Orthorhombic Zr3NbSi2 from first principles

Zr3NbSi2 was built from Ti2Si (I4/mcm; itself a constructed crystal) by replacing 25% of the Ti by Nb in an ordered pattern, then rearranging the Nb and Ti atoms into a pattern of space group Cmcm, then replacing Ti by Zr.

How was it computed?
The geometry is from r2SCAN (VASP, 450 eV cutoff) under symmetry constraints. Values from PBEsol (VASP) and the machine-learned potential PET-OMAD-S follow a separate relaxation.

Computing times, on virtual CPUs of a shared Intel Xeon server
Method | k-points | One run
r2SCAN (VASP) | 7×7×4 | 3.3 min on 4 CPUs
PBEsol (VASP) | 7×7×4 | 3.2 min on 2 CPUs
PET-OMAD-S | n/a | under 1 s on 1 CPU
One run is the wall time to compute the 12-atom cell from scratch, at fixed geometry with those k-points, plus any analysis of its bands, orbitals and charges, which differs between methods.

The density of states is a broadened average over interpolated bands, and can be 20% or more from the value at the Fermi level itself.

What does the calculation predict?
Formation energy (eV/atom): r2SCAN gives −0.788, PBEsol gives −0.799, PET-OMAD-S gives −0.786
Volume per atom (Å³): r2SCAN gives 18.47, PBEsol gives 18.02, PET-OMAD-S gives 18.03
Bulk modulus (GPa): PET-OMAD-S gives 123
Density of states within 0.4 eV of E_F (states/eV per atom): r2SCAN gives 0.45, PBEsol gives 0.49

It has no band gap in r2SCAN, and the states at the Fermi level are mainly Zr d and Nb d.

What is known of its stability?
At 0 K, PET-OMAD-S finds no imaginary vibration in a supercell of 48 atoms.

Where are the atoms?
The crystal is orthorhombic (Cmcm). Its primitive cell in extended XYZ format, in Å:
12
Lattice="0 0 -5.2699 3.2852 -3.2815 2.635 -6.4005 -6.4076 0" pbc="T T T"
Si -6.394 -6.401 -1.368
Si -3.193 -3.197 -3.902
Si -6.394 -6.401 -3.902
Si -3.193 -3.197 -1.368
Zr -2.149 -5.409 0
Zr 1.079 -2.232 -2.635
Zr -4.18 -7.443 0
Zr -0.953 -4.266 -2.635
Zr -0.956 -2.232 0
Zr -2.146 -7.443 -2.635
Nb -4.221 -5.371 -2.635
Nb 1.119 -4.305 0